Relaxed point defects in MgBe2Te3 (Cmc21)

Each is one defect in a periodic cell, named by the atoms that it adds and removes. Nearby atoms may have rearranged, and its site needn't be the most stable one. Unless it was free, the lattice is the bulk crystal's, which may come from another functional.

Mg in place of one Te atom (Be16Mg9Te23, charge +2), relaxed in r2SCAN:
48
Lattice="0 -7.2622 6.8212 0 -7.2622 -6.8212 12.5731 0 0" pbc="T T T"
Te 2.273 -8.355 -4.373
Te 10.306 -8.354 -4.372
Te 4.021 -4.674 -4.382
Te 8.562 -4.675 -4.391
Te 6.293 -8.714 -4.085
Mg 0.001 -5.635 -3.856
Mg 0.003 -9.677 -3.385
Be 4.16 -9.735 -3.391
Be 8.42 -9.74 -3.393
Mg 6.293 -6.01 -3.419
Be 2.674 -6.26 -3.307
Be 9.882 -6.273 -3.301
Te 2.326 -13.416 -0.928
Te 10.252 -13.42 -0.927
Te 3.982 -9.776 -0.943
Te 8.59 -9.776 -0.943
Te 2.316 -6.14 -0.948
Te 10.263 -6.147 -0.948
Te 3.985 -2.502 -0.936
Te 8.589 -2.505 -0.936
Te 6.287 -13.049 -0.697
Te 6.288 -5.775 -0.655
Te 0.004 -2.184 -0.706
Te 0 -9.378 -0.624
Mg 0.001 -12.092 -0.336
Be 4.163 -12.046 -0.036
Be 8.413 -12.048 -0.044
Mg 6.285 -8.491 -0.029
Be 2.183 -8.423 0.004
Be 10.391 -8.428 0.006
Mg 0 -4.852 0.001
Be 4.156 -4.744 0.009
Be 8.425 -4.747 0.007
Be 2.156 -1.16 -0.043
Mg 6.287 -1.225 -0.039
Be 10.42 -1.166 -0.043
Te 2.34 -8.364 2.462
Te 10.236 -8.365 2.463
Te 3.958 -4.708 2.463
Te 8.623 -4.713 2.459
Te 6.289 -8.695 2.741
Te 0.004 -5.105 2.756
Mg 0.005 -9.546 3.332
Be 4.168 -9.686 3.441
Be 8.409 -9.689 3.439
Be 2.171 -6.095 3.41
Be 10.41 -6.096 3.411
Mg 6.291 -5.977 3.353

Mg in place of one Te atom (Be16Mg9Te23, charge +4), relaxed in r2SCAN:
48
Lattice="0 -7.2622 6.8212 0 -7.2622 -6.8212 12.5731 0 0" pbc="T T T"
Te 2.267 -8.422 -4.311
Te 10.206 -8.407 -4.345
Te 8.554 -4.755 -4.314
Te 3.874 -4.735 -4.29
Te 6.3 -8.759 -4.005
Te 12.523 -5.218 -4.031
Mg 6.242 -6.037 -3.479
Be 8.464 -9.803 -3.403
Mg 12.467 -9.671 -3.397
Be 4.164 -9.641 -3.411
Be 2.101 -6.157 -3.399
Be 10.344 -6.175 -3.376
Te 8.766 -9.933 -0.966
Te 10.188 -13.506 -0.895
Te 4.008 -9.759 -0.879
Te 10.17 -6.195 -0.925
Te 2.189 -6.094 -0.859
Te 8.532 -2.572 -0.948
Te 3.992 -2.463 -0.864
Te 2.28 -13.378 -0.833
Be 2.008 -8.47 -0.745
Te 6.194 -5.825 -0.654
Te 6.242 -13.036 -0.551
Te 12.536 -9.498 -0.563
Te 12.553 -2.166 -0.628
Mg 6.569 -8.618 -0.302
Mg 12.46 -12.234 0.033
Be 10.398 -8.413 0.017
Be 8.396 -4.82 0.039
Be 4.087 -4.681 0.01
Be 2.093 -1.156 0.014
Be 10.363 -1.214 0.029
Be 4.116 -12.063 0.095
Be 8.434 -12.117 0.064
Mg 12.381 -4.854 0.055
Mg 6.335 -1.216 0.059
Mg 4.235 -7.266 0.914
Te 10.149 -8.345 2.464
Te 3.947 -4.803 2.529
Te 8.558 -4.777 2.476
Te 6.089 -8.65 2.616
Te 12.487 -5.166 2.794
Be 8.475 -9.795 3.433
Be 10.321 -6.133 3.502
Mg 12.059 -9.928 3.572
Mg 6.333 -5.991 3.551
Be 4.483 -10.049 3.668
Be 2.005 -5.564 3.715

Mg in place of one Te atom (Be16Mg9Te23, charge -2), relaxed in r2SCAN:
48
Lattice="0 -7.2622 6.8212 0 -7.2622 -6.8212 12.5731 0 0" pbc="T T T"
Te 10.245 -8.33 -4.365
Te 2.328 -8.395 -4.347
Te 8.62 -4.76 -4.35
Te 4.013 -4.706 -4.347
Te 6.257 -8.788 -4.111
Te 0.031 -4.906 -4.027
Be 4.108 -9.887 -3.462
Mg 12.543 -9.571 -3.458
Be 2.136 -6.029 -3.485
Mg 6.255 -6.039 -3.467
Be 8.421 -9.734 -3.412
Be 10.505 -6.045 -3.433
Te 2.297 -6.184 -1.053
Te 10.278 -13.412 -0.955
Te 3.951 -9.825 -1.037
Te 8.568 -9.775 -0.925
Te 10.275 -6.162 -0.942
Te 3.998 -2.59 -0.858
Te 8.647 -2.546 -0.934
Te 2.266 -13.407 -0.848
Te 6.273 -13.081 -0.664
Te 12.56 -9.437 -0.719
Te 6.278 -5.855 -0.675
Te 0.029 -2.156 -0.747
Be 2.135 -8.415 -0.066
Mg 0.042 -4.871 -0.087
Mg 6.299 -1.293 -0.065
Be 8.441 -12.064 -0.01
Be 4.11 -12.029 0.016
Mg 6.197 -8.57 0.044
Be 10.447 -8.435 -0.004
Be 4.09 -4.882 0.011
Be 8.43 -4.82 -0.003
Be 2.147 -1.186 0.026
Be 10.477 -1.164 -0.01
Mg 12.565 -12.104 0.057
Mg 3.047 -8.107 2.211
Te 10.434 -8.366 2.465
Te 3.784 -5.038 2.468
Te 8.5 -4.759 2.48
Te 12.429 -4.963 2.703
Te 6.476 -8.832 2.811
Mg 0.576 -8.647 3.336
Be 8.652 -9.751 3.402
Mg 6.194 -6.129 3.378
Be 10.363 -6.084 3.368
Be 4.293 -9.736 3.553
Be 1.722 -6.3 3.572

Mg in place of one Te atom (Be16Mg9Te23, charge -4), relaxed in r2SCAN:
48
Lattice="0 -7.2622 6.8212 0 -7.2622 -6.8212 12.5731 0 0" pbc="T T T"
Mg 12.567 -5.929 -4.43
Te 4.005 -4.699 -4.281
Te 8.556 -4.708 -4.271
Te 2.503 -8.312 -4.228
Te 10.085 -8.315 -4.222
Mg 0.008 -9.586 -4.045
Te 6.29 -8.739 -3.988
Mg 6.274 -5.972 -3.393
Be 4.197 -9.791 -3.327
Be 8.385 -9.787 -3.326
Be 2.161 -5.995 -3.242
Be 10.407 -5.982 -3.234
Mg 0.004 -4.905 -1.858
Te 0.002 -9.177 -0.995
Te 2.289 -13.358 -0.914
Te 10.297 -13.353 -0.908
Te 4.002 -9.788 -0.852
Te 3.948 -2.483 -0.875
Te 8.627 -2.475 -0.872
Te 8.58 -9.783 -0.849
Te 2.381 -6.117 -0.778
Te 10.195 -6.11 -0.771
Te 6.292 -13.075 -0.576
Te 6.289 -5.748 -0.605
Te -0.001 -2.165 -0.304
Mg 0.011 -11.782 0.006
Mg 6.288 -8.467 0.049
Be 2.117 -8.376 0.045
Mg 6.285 -1.281 0.04
Be 4.114 -12.06 0.07
Be 8.468 -12.056 0.075
Be 10.464 -8.373 0.052
Be 4.143 -4.758 0.095
Be 8.432 -4.747 0.1
Be 2.096 -1.056 0.134
Be 10.484 -1.05 0.143
Te 2.205 -8.412 2.528
Te 10.371 -8.412 2.533
Te 4.012 -4.775 2.556
Te 8.566 -4.767 2.563
Mg 0.004 -10.433 2.744
Te 0.003 -5.119 2.679
Te 6.286 -8.707 2.82
Be 4.074 -9.698 3.449
Be 8.497 -9.701 3.449
Be 2.07 -6.117 3.435
Be 10.507 -6.115 3.441
Mg 6.289 -6.021 3.478

Mg in place of one Te atom (Be16Mg9Te23, charge +1, atomic moments summing to 0.4 μB), relaxed in r2SCAN:
48
Lattice="0 -7.2622 6.8212 0 -7.2622 -6.8212 12.5731 0 0" pbc="T T T"
Te 2.344 -8.449 -4.382
Te 10.352 -8.327 -4.418
Te 3.938 -4.716 -4.358
Te 6.307 -8.709 -4.081
Mg 0.058 -5.652 -3.706
Be 4.178 -9.789 -3.4
Mg 0.05 -9.681 -3.409
Be 8.451 -9.709 -3.422
Be 9.874 -6.246 -3.362
Mg 6.22 -5.992 -3.441
Be 2.48 -6.306 -3.294
Te 8.607 -9.753 -0.967
Te 10.308 -6.105 -1.009
Te 8.593 -2.46 -0.965
Te 2.216 -13.369 -0.872
Te 10.308 -13.355 -0.93
Te 3.976 -9.796 -0.934
Te 2.392 -6.156 -0.891
Te 3.988 -2.509 -0.931
Te 0.005 -2.194 -0.835
Te 6.272 -13.051 -0.7
Te 0.013 -9.347 -0.656
Te 6.334 -5.76 -0.672
Be 8.416 -12.045 -0.068
Be 2.135 -1.161 -0.055
Be 10.462 -1.133 -0.109
Be 4.116 -12.065 -0.01
Mg 6.28 -8.491 -0.046
Be 2.198 -8.408 0.048
Be 10.414 -8.389 -0.017
Mg 0.086 -4.828 -0.022
Be 4.194 -4.761 0.047
Be 8.466 -4.711 -0.026
Mg 6.279 -1.218 -0.036
Mg 12.517 -11.984 0.172
Te 8.507 -11.936 2.414
Te 10.228 -8.327 2.441
Te 8.645 -4.693 2.441
Te 2.282 -8.384 2.507
Te 3.994 -4.775 2.503
Te 6.256 -8.715 2.728
Te 0.015 -5.093 2.717
Mg 12.509 -9.781 3.108
Be 4.119 -9.722 3.437
Be 8.402 -9.67 3.4
Be 10.451 -6.062 3.411
Mg 6.331 -6.008 3.356
Be 2.131 -6.106 3.454

Mg in place of one Te atom (Be16Mg9Te23, charge +3, atomic moments summing to 0.3 μB), relaxed in r2SCAN:
48
Lattice="0 -7.2622 6.8212 0 -7.2622 -6.8212 12.5731 0 0" pbc="T T T"
Te 2.286 -8.397 -4.345
Te 10.234 -8.404 -4.343
Te 8.544 -4.758 -4.321
Te 3.896 -4.723 -4.34
Te 12.522 -5.184 -4.068
Te 6.3 -8.733 -4.038
Be 8.453 -9.773 -3.403
Mg 12.522 -9.653 -3.401
Be 4.164 -9.622 -3.408
Be 10.35 -6.158 -3.389
Be 2.106 -6.128 -3.437
Mg 6.238 -6.025 -3.416
Te 8.699 -9.889 -0.955
Te 10.2 -13.486 -0.91
Te 2.286 -13.404 -0.874
Te 3.984 -9.771 -0.929
Te 10.176 -6.193 -0.933
Te 2.204 -6.121 -0.937
Te 8.543 -2.573 -0.942
Te 3.975 -2.509 -0.889
Te 12.554 -2.171 -0.657
Te 6.248 -13.049 -0.588
Te 12.543 -9.48 -0.586
Te 6.176 -5.87 -0.609
Be 2.053 -8.453 -0.335
Mg 6.453 -8.628 -0.198
Mg 12.483 -12.209 -0.006
Be 8.426 -12.102 0.046
Be 4.123 -12.047 0.032
Be 10.398 -8.425 0.008
Mg 12.434 -4.878 -0.005
Be 4.062 -4.764 -0.014
Be 8.373 -4.833 0.024
Be 2.105 -1.171 0.003
Mg 6.312 -1.232 0.025
Be 10.371 -1.206 0.02
Mg 3.915 -7.436 1.314
Te 10.182 -8.351 2.464
Te 3.949 -4.774 2.508
Te 8.578 -4.754 2.471
Te 6.182 -8.681 2.677
Te 12.502 -5.144 2.759
Be 8.48 -9.791 3.437
Mg 12.205 -9.851 3.497
Be 10.344 -6.124 3.478
Mg 6.338 -5.968 3.511
Be 4.442 -10.01 3.62
Be 2.026 -5.626 3.657

Mg in place of one Te atom (Be16Mg9Te23, charge -1, atomic moments summing to 0.4 μB), relaxed in r2SCAN:
48
Lattice="0 -7.2622 6.8212 0 -7.2622 -6.8212 12.5731 0 0" pbc="T T T"
Te 4.01 -4.751 -4.368
Te 2.328 -8.405 -4.347
Te 10.251 -8.319 -4.345
Te 8.612 -4.753 -4.348
Te 6.258 -8.795 -4.12
Te 0.035 -4.894 -4.001
Be 4.118 -9.883 -3.483
Be 2.117 -6.057 -3.478
Mg 6.28 -6.061 -3.464
Be 8.431 -9.722 -3.412
Mg 12.548 -9.572 -3.427
Be 10.506 -6.034 -3.422
Te 4 -9.859 -1.062
Te 2.303 -6.205 -1.035
Te 10.272 -13.408 -0.944
Te 8.597 -9.775 -0.929
Te 10.263 -6.163 -0.938
Te 3.977 -2.58 -0.894
Te 8.64 -2.538 -0.936
Te 2.264 -13.401 -0.843
Te 6.287 -13.094 -0.676
Te 0.026 -9.436 -0.675
Te 6.28 -5.851 -0.678
Te 0.013 -2.161 -0.704
Be 2.225 -8.47 -0.143
Mg 0.027 -4.89 -0.096
Mg 6.297 -1.291 -0.067
Be 4.137 -12.056 -0.009
Be 8.441 -12.056 -0.006
Mg 6.232 -8.566 -0.015
Be 10.462 -8.424 0.007
Be 4.093 -4.891 -0.01
Be 8.429 -4.81 -0.007
Be 2.132 -1.173 0.03
Be 10.459 -1.152 0.01
Mg 12.553 -12.107 0.087
Mg 2.996 -8.08 2.191
Te 10.375 -8.355 2.481
Te 3.801 -5.028 2.456
Te 8.521 -4.736 2.47
Te 12.441 -4.976 2.706
Te 6.403 -8.781 2.764
Be 8.587 -9.751 3.413
Mg 0.473 -8.614 3.444
Mg 6.236 -6.062 3.375
Be 10.357 -6.071 3.383
Be 4.323 -9.85 3.513
Be 1.742 -6.258 3.586

Mg in place of one Te atom (Be16Mg9Te23, charge -3, atomic moments summing to 0.3 μB), relaxed in r2SCAN:
48
Lattice="0 -7.2622 6.8212 0 -7.2622 -6.8212 12.5731 0 0" pbc="T T T"
Mg 0.052 -5.848 -4.379
Te 2.504 -8.393 -4.254
Te 10.218 -8.173 -4.255
Te 3.965 -4.743 -4.277
Te 8.492 -4.677 -4.279
Te 6.324 -8.726 -3.994
Mg 0.024 -9.657 -3.94
Mg 6.24 -5.979 -3.372
Be 4.219 -9.827 -3.327
Be 8.481 -9.688 -3.339
Be 2.204 -6.169 -3.224
Be 10.399 -5.768 -3.193
Mg 0.038 -4.866 -1.746
Te 12.562 -9.194 -0.966
Te 2.297 -13.409 -0.909
Te 10.315 -13.349 -0.911
Te 3.985 -9.809 -0.852
Te 8.591 -9.757 -0.865
Te 3.968 -2.514 -0.883
Te 8.618 -2.453 -0.881
Te 2.407 -6.147 -0.772
Te 10.21 -6.083 -0.766
Te 6.304 -13.063 -0.583
Te 6.315 -5.748 -0.591
Te 0.005 -2.223 -0.372
Mg 0.034 -11.81 -0.034
Mg 6.276 -8.474 0.042
Be 10.443 -8.359 0.038
Mg 6.281 -1.258 0.037
Be 4.112 -12.084 0.073
Be 8.475 -12.042 0.059
Be 2.108 -8.403 0.065
Be 4.169 -4.777 0.107
Be 8.451 -4.714 0.104
Be 2.127 -1.132 0.093
Be 10.49 -1.071 0.084
Te 2.13 -8.481 2.543
Te 10.282 -8.372 2.518
Te 4.012 -4.814 2.563
Te 8.628 -4.698 2.566
Mg 12.326 -10.386 2.699
Te 0.024 -5.147 2.659
Te 6.223 -8.693 2.814
Be 4.03 -9.733 3.442
Be 8.415 -9.673 3.442
Be 2.068 -6.171 3.442
Be 10.525 -6.083 3.447
Mg 6.334 -5.999 3.462

Be in place of one Te atom (Be17Mg8Te23, charge +2), relaxed in r2SCAN:
48
Lattice="0 -7.2622 6.8212 0 -7.2622 -6.8212 12.5731 0 0" pbc="T T T"
Te 2.149 -8.368 -4.384
Te 10.481 -8.333 -4.371
Te 3.898 -4.695 -4.384
Te 8.637 -4.691 -4.375
Be 0.016 -6.919 -4.19
Te 6.287 -8.654 -4.106
Be 2.127 -6.066 -3.498
Be 4.212 -9.756 -3.352
Be 10.286 -6.114 -3.404
Mg 6.262 -5.943 -3.436
Be 8.311 -9.784 -3.323
Mg 0.027 -9.865 -3.183
Te 2.247 -6.134 -1.045
Te 10.292 -6.138 -0.989
Te 2.259 -13.361 -0.915
Te 10.332 -13.347 -0.893
Te 3.967 -9.748 -0.941
Te 8.583 -9.749 -0.924
Te 3.954 -2.487 -0.94
Te 8.61 -2.477 -0.921
Te 12.569 -2.192 -0.764
Te 6.286 -13.024 -0.682
Te 6.276 -5.745 -0.668
Te 12.565 -9.558 -0.434
Mg 0.001 -4.868 -0.056
Mg 6.275 -1.211 -0.074
Be 2.105 -1.134 -0.1
Be 10.469 -1.12 -0.098
Be 4.128 -12.031 -0.026
Be 8.441 -12.037 -0.023
Mg 6.269 -8.457 -0.022
Be 2.132 -8.389 -0.029
Be 10.42 -8.403 -0.001
Be 4.102 -4.751 -0.041
Be 8.44 -4.74 -0.015
Mg 0.034 -12.274 0.454
Te 2.395 -8.288 2.436
Te 3.952 -4.681 2.446
Te 10.171 -8.297 2.464
Te 8.612 -4.682 2.467
Te 6.278 -8.72 2.748
Te 12.569 -5.141 2.697
Be 4.135 -9.704 3.422
Be 8.416 -9.7 3.441
Mg 0.005 -9.184 3.35
Be 2.155 -6.044 3.429
Mg 6.275 -5.982 3.362
Be 10.417 -6.044 3.448

Be in place of one Te atom (Be17Mg8Te23, charge +4), loosely relaxed in r2SCAN:
48
Lattice="0 -7.2622 6.8212 0 -7.2622 -6.8212 12.5731 0 0" pbc="T T T"
Te 10.138 -8.479 -4.35
Te 2.278 -8.447 -4.355
Te 8.582 -4.707 -4.274
Te 3.75 -4.627 -4.295
Te 12.472 -5.287 -4.11
Te 6.221 -8.776 -3.973
Mg 6.176 -6.014 -3.838
Be 4.114 -9.787 -3.43
Be 8.336 -9.801 -3.38
Mg 12.475 -9.657 -3.428
Be 2.05 -6.173 -3.371
Be 10.319 -6.226 -3.383
Te 3.877 -9.855 -0.967
Te 8.501 -2.545 -0.958
Te 2.234 -13.452 -0.887
Te 10.111 -13.493 -0.927
Te 8.574 -9.876 -0.936
Te 2.187 -6.158 -0.913
Te 10.173 -6.207 -0.936
Te 3.952 -2.544 -0.875
Te 6.188 -5.852 -0.809
Te 12.505 -2.196 -0.658
Te 12.473 -9.512 -0.604
Be 1.989 -8.482 -0.597
Mg 6.239 -8.632 -0.269
Te 6.166 -13.077 -0.228
Be 4.033 -4.845 -0.057
Be 8.372 -4.821 -0.122
Mg 12.426 -12.241 -0.042
Be 10.338 -8.443 -0.018
Mg 12.444 -4.901 -0.015
Be 2.059 -1.213 0
Be 10.332 -1.218 0.019
Be 8.426 -12.058 0.11
Be 3.957 -12.036 0.085
Mg 6.258 -1.345 0.113
Be 6.197 -6.012 1.545
Te 10.194 -8.378 2.438
Te 8.384 -4.861 2.426
Te 4.063 -4.901 2.466
Te 6.19 -8.569 2.629
Te 12.497 -5.153 2.749
Be 8.394 -9.691 3.402
Mg 12.08 -10.004 3.537
Be 10.328 -6.196 3.465
Be 4.433 -9.932 3.633
Be 2.041 -5.704 3.631
Mg 6.414 -6.145 4.027

Be in place of one Te atom (Be17Mg8Te23, charge -2), loosely relaxed in r2SCAN:
48
Lattice="0 -7.2622 6.8212 0 -7.2622 -6.8212 12.5731 0 0" pbc="T T T"
Te 10.261 -8.358 -4.355
Te 2.285 -8.435 -4.347
Te 8.585 -4.784 -4.339
Te 3.95 -4.704 -4.348
Te 6.215 -8.818 -4.099
Te 0.032 -4.932 -4.021
Mg 6.206 -6.052 -3.48
Be 4.051 -9.91 -3.409
Be 8.406 -9.742 -3.412
Mg 12.54 -9.634 -3.385
Be 2.122 -6.086 -3.442
Be 10.487 -6.058 -3.421
Te 3.907 -9.859 -0.969
Te 2.275 -6.219 -0.985
Te 2.232 -13.444 -0.889
Te 10.25 -13.419 -0.941
Te 8.542 -9.787 -0.923
Te 10.262 -6.169 -0.931
Te 3.94 -2.571 -0.925
Te 8.608 -2.552 -0.925
Te 0.01 -2.159 -0.812
Te 6.253 -13.112 -0.655
Te 6.26 -5.853 -0.694
Te 12.563 -9.431 -0.627
Mg 0.026 -4.853 -0.07
Mg 6.242 -1.322 -0.059
Be 4.072 -12.087 0.015
Be 8.41 -12.076 -0.001
Mg 6.16 -8.566 0.024
Be 10.412 -8.446 0.022
Be 4.064 -4.864 -0.023
Be 8.412 -4.829 -0.004
Be 2.112 -1.203 0.016
Be 10.469 -1.182 -0.021
Mg 12.551 -12.131 0.055
Be 2.158 -8.403 0.272
Be 2.8 -8.066 2.309
Te 3.796 -5.073 2.446
Te 10.401 -8.395 2.492
Te 8.502 -4.769 2.483
Te 12.467 -5.037 2.73
Te 6.384 -8.801 2.777
Mg 0.688 -8.831 3.126
Be 4.002 -9.516 3.341
Be 8.556 -9.761 3.407
Mg 6.198 -6.115 3.381
Be 10.366 -6.104 3.382
Be 1.84 -6.445 3.468

Be in place of one Te atom (Be17Mg8Te23, charge -4), loosely relaxed in r2SCAN:
48
Lattice="0 -7.2622 6.8212 0 -7.2622 -6.8212 12.5731 0 0" pbc="T T T"
Te 10.366 -8.421 -4.363
Te 2.325 -8.304 -4.361
Te 8.632 -4.819 -4.395
Te 4.012 -4.74 -4.365
Te 6.407 -8.719 -4.136
Te 0.008 -4.946 -4.066
Be 4.212 -9.658 -3.466
Be 2.129 -6.022 -3.464
Be 8.529 -9.86 -3.392
Mg 0.094 -9.669 -3.414
Be 10.494 -6.123 -3.445
Mg 6.283 -6.04 -3.413
Te 10.281 -13.462 -0.977
Te 3.983 -9.828 -1.043
Te 2.307 -6.122 -1
Te 2.264 -13.385 -0.949
Te 8.547 -9.791 -0.93
Te 10.274 -6.214 -0.945
Te 8.701 -2.61 -0.928
Te 3.982 -2.481 -0.946
Te 6.221 -13.124 -0.797
Te 0.081 -2.167 -0.814
Te 0.076 -9.403 -0.664
Te 6.242 -5.884 -0.631
Be 8.425 -12.066 -0.109
Mg 0.013 -4.857 -0.081
Mg 6.358 -1.288 -0.102
Be 4.137 -12.05 -0.012
Mg 12.547 -12.1 -0.004
Be 10.436 -8.533 -0.016
Be 4.134 -4.739 -0.007
Be 10.53 -1.215 -0.023
Be 2.15 -1.129 -0.002
Be 8.426 -4.875 0.075
Be 2.261 -8.366 0.311
Mg 4.858 -8.021 0.858
Be 2.84 -8.09 2.347
Te 3.916 -4.595 2.427
Te 10.534 -8.442 2.47
Te 8.501 -4.855 2.506
Te 12.541 -5.075 2.697
Te 6.547 -8.861 2.836
Mg 0.864 -9.155 3.063
Be 2.099 -6.298 3.168
Be 3.903 -9.632 3.282
Be 10.397 -6.128 3.319
Be 8.691 -9.793 3.385
Mg 4.629 -7.01 3.754

Be in place of one Te atom (Be17Mg8Te23, charge +1, atomic moments summing to 0.4 μB), relaxed in r2SCAN:
48
Lattice="0 -7.2622 6.8212 0 -7.2622 -6.8212 12.5731 0 0" pbc="T T T"
Te 2.145 -8.313 -4.414
Te 10.443 -8.302 -4.408
Te 3.844 -4.707 -4.361
Te 8.701 -4.712 -4.358
Be 12.57 -6.786 -4.273
Te 6.286 -8.64 -4.09
Mg 6.268 -5.914 -3.461
Be 4.161 -9.703 -3.368
Be 8.387 -9.716 -3.356
Be 2.012 -6.055 -3.398
Be 10.46 -6.086 -3.353
Mg 0.009 -9.763 -3.215
Te 2.288 -13.379 -0.955
Te 2.27 -6.147 -0.97
Te 10.291 -13.369 -0.942
Te 3.961 -9.751 -0.941
Te 8.588 -9.751 -0.931
Te 10.281 -6.158 -0.942
Te 3.966 -2.499 -0.949
Te 8.594 -2.496 -0.937
Te 12.567 -2.185 -0.771
Te 6.284 -13.015 -0.653
Te 6.278 -5.758 -0.676
Te 12.563 -9.619 -0.438
Mg 12.569 -4.867 -0.054
Mg 6.278 -1.214 -0.059
Be 2.12 -1.133 -0.097
Be 10.446 -1.125 -0.097
Be 4.106 -12.035 -0.015
Be 8.458 -12.038 -0.015
Mg 6.272 -8.469 -0.034
Be 2.11 -8.419 -0.01
Be 10.441 -8.432 0.01
Be 4.114 -4.763 -0.024
Be 8.44 -4.759 -0.012
Mg 0.017 -12.445 0.442
Te 2.372 -8.291 2.449
Te 10.189 -8.299 2.469
Te 3.959 -4.666 2.458
Te 8.606 -4.671 2.466
Te 6.281 -8.716 2.74
Te 12.57 -5.09 2.706
Mg 0.001 -9.315 3.326
Be 4.13 -9.713 3.412
Be 8.426 -9.717 3.424
Be 2.151 -6.032 3.415
Mg 6.279 -5.969 3.386
Be 10.42 -6.033 3.426

Be in place of one Te atom (Be17Mg8Te23, charge +3, atomic moments summing to 0.4 μB), relaxed in r2SCAN:
48
Lattice="0 -7.2622 6.8212 0 -7.2622 -6.8212 12.5731 0 0" pbc="T T T"
Te 2.219 -8.478 -4.333
Te 10.165 -8.444 -4.327
Te 3.719 -4.78 -4.343
Te 8.618 -4.766 -4.335
Te 12.486 -5.248 -4.076
Te 6.205 -8.751 -4.036
Mg 6.199 -6.005 -3.948
Be 4.104 -9.751 -3.399
Be 8.324 -9.711 -3.365
Mg 12.448 -9.717 -3.412
Be 2.028 -6.226 -3.366
Be 10.34 -6.211 -3.381
Te 10.152 -13.454 -0.93
Te 2.254 -13.446 -0.902
Te 3.962 -9.801 -0.923
Te 8.476 -9.786 -0.914
Te 2.202 -6.181 -0.899
Te 10.171 -6.196 -0.924
Te 6.194 -5.783 -0.919
Te 8.545 -2.54 -0.926
Te 3.899 -2.587 -0.821
Te 12.494 -2.177 -0.654
Te 12.463 -9.51 -0.592
Be 2.01 -8.514 -0.595
Te 6.21 -13.073 -0.456
Be 8.393 -4.784 -0.057
Mg 12.464 -12.235 -0.009
Be 4.027 -12.044 0.03
Be 8.418 -12.027 0.036
Be 10.302 -8.443 -0.013
Be 4.049 -4.862 0.005
Mg 12.458 -4.9 -0.032
Mg 6.246 -1.323 0.035
Be 2.047 -1.211 0.014
Be 10.337 -1.182 0.041
Mg 6.225 -8.437 0.069
Be 6.388 -5.591 1.403
Te 10.113 -8.373 2.448
Te 4.046 -4.827 2.502
Te 8.436 -4.739 2.484
Te 12.489 -5.201 2.735
Te 6.168 -8.967 2.816
Be 8.386 -9.808 3.445
Mg 12.025 -9.959 3.543
Be 10.299 -6.189 3.463
Be 2.05 -5.668 3.622
Be 4.459 -10.238 3.748
Mg 6.223 -6.389 3.723

Be in place of one Te atom (Be17Mg8Te23, charge -1, atomic moments summing to 0.5 μB), relaxed in r2SCAN:
48
Lattice="0 -7.2622 6.8212 0 -7.2622 -6.8212 12.5731 0 0" pbc="T T T"
Te 3.937 -4.74 -4.382
Te 2.28 -8.439 -4.345
Te 10.274 -8.348 -4.338
Te 8.583 -4.773 -4.346
Te 6.216 -8.817 -4.117
Te 0.036 -4.917 -3.979
Mg 6.228 -6.055 -3.486
Be 4.061 -9.888 -3.427
Be 8.418 -9.731 -3.42
Be 2.106 -6.114 -3.43
Be 10.482 -6.048 -3.406
Mg 12.547 -9.626 -3.327
Te 3.985 -9.884 -0.985
Te 2.296 -6.253 -0.96
Te 3.906 -2.562 -1.008
Te 2.216 -13.442 -0.88
Te 10.257 -13.419 -0.93
Te 8.598 -9.794 -0.935
Te 10.263 -6.173 -0.924
Te 8.593 -2.544 -0.931
Te 12.564 -2.169 -0.751
Te 6.269 -13.125 -0.671
Te 6.261 -5.828 -0.705
Te 0.058 -9.432 -0.556
Mg 0.024 -4.886 -0.072
Mg 6.221 -1.331 -0.083
Be 4.1 -12.12 -0.016
Be 8.418 -12.075 -0.003
Mg 6.245 -8.548 -0.046
Be 10.448 -8.438 0.039
Be 4.065 -4.856 -0.05
Be 8.416 -4.82 -0.011
Be 2.105 -1.202 0.017
Be 10.441 -1.172 -0.003
Mg 12.538 -12.134 0.097
Be 2.314 -8.484 0.201
Be 2.7 -7.987 2.325
Te 3.789 -5.058 2.434
Te 10.349 -8.379 2.508
Te 8.51 -4.751 2.471
Te 6.324 -8.771 2.719
Te 12.456 -5.031 2.738
Be 4.026 -9.641 3.222
Mg 0.541 -8.857 3.305
Be 8.503 -9.764 3.414
Mg 6.215 -6.075 3.368
Be 10.348 -6.09 3.397
Be 1.8 -6.371 3.506

Be in place of one Te atom (Be17Mg8Te23, charge -3, atomic moments summing to 0.4 μB), relaxed in r2SCAN:
48
Lattice="0 -7.2622 6.8212 0 -7.2622 -6.8212 12.5731 0 0" pbc="T T T"
Te 10.362 -8.412 -4.366
Te 2.333 -8.319 -4.38
Te 8.63 -4.829 -4.392
Te 3.984 -4.662 -4.37
Te 6.358 -8.75 -4.105
Te 0.027 -4.916 -4.06
Be 4.178 -9.728 -3.476
Be 2.133 -6.017 -3.466
Be 8.521 -9.853 -3.388
Mg 0.083 -9.667 -3.41
Be 10.507 -6.112 -3.44
Mg 6.249 -6.036 -3.443
Te 3.968 -9.86 -1.058
Te 10.274 -13.459 -0.974
Te 2.311 -6.156 -0.997
Te 4.009 -2.482 -0.966
Te 2.259 -13.402 -0.938
Te 8.547 -9.787 -0.93
Te 10.275 -6.208 -0.945
Te 8.692 -2.606 -0.926
Te 6.223 -13.132 -0.761
Te 0.082 -2.172 -0.835
Te 6.249 -5.885 -0.651
Te 0.066 -9.412 -0.648
Be 8.439 -12.054 -0.099
Mg 0.015 -4.866 -0.084
Be 4.137 -4.77 -0.053
Be 4.139 -12.056 -0.009
Mg 12.532 -12.107 0.005
Be 10.422 -8.52 -0.021
Mg 6.364 -1.294 -0.049
Be 2.154 -1.155 -0.019
Be 10.529 -1.209 -0.025
Be 8.434 -4.868 0.079
Be 2.27 -8.412 0.245
Mg 4.923 -8.034 0.771
Be 2.866 -8.09 2.331
Te 3.859 -4.713 2.395
Te 10.488 -8.428 2.468
Te 8.474 -4.843 2.509
Te 12.519 -5.09 2.706
Te 6.591 -8.805 2.807
Mg 0.703 -9.007 3.056
Be 4.217 -9.539 3.297
Be 2.02 -6.337 3.303
Be 10.359 -6.112 3.33
Be 8.691 -9.825 3.405
Mg 4.722 -6.971 3.813
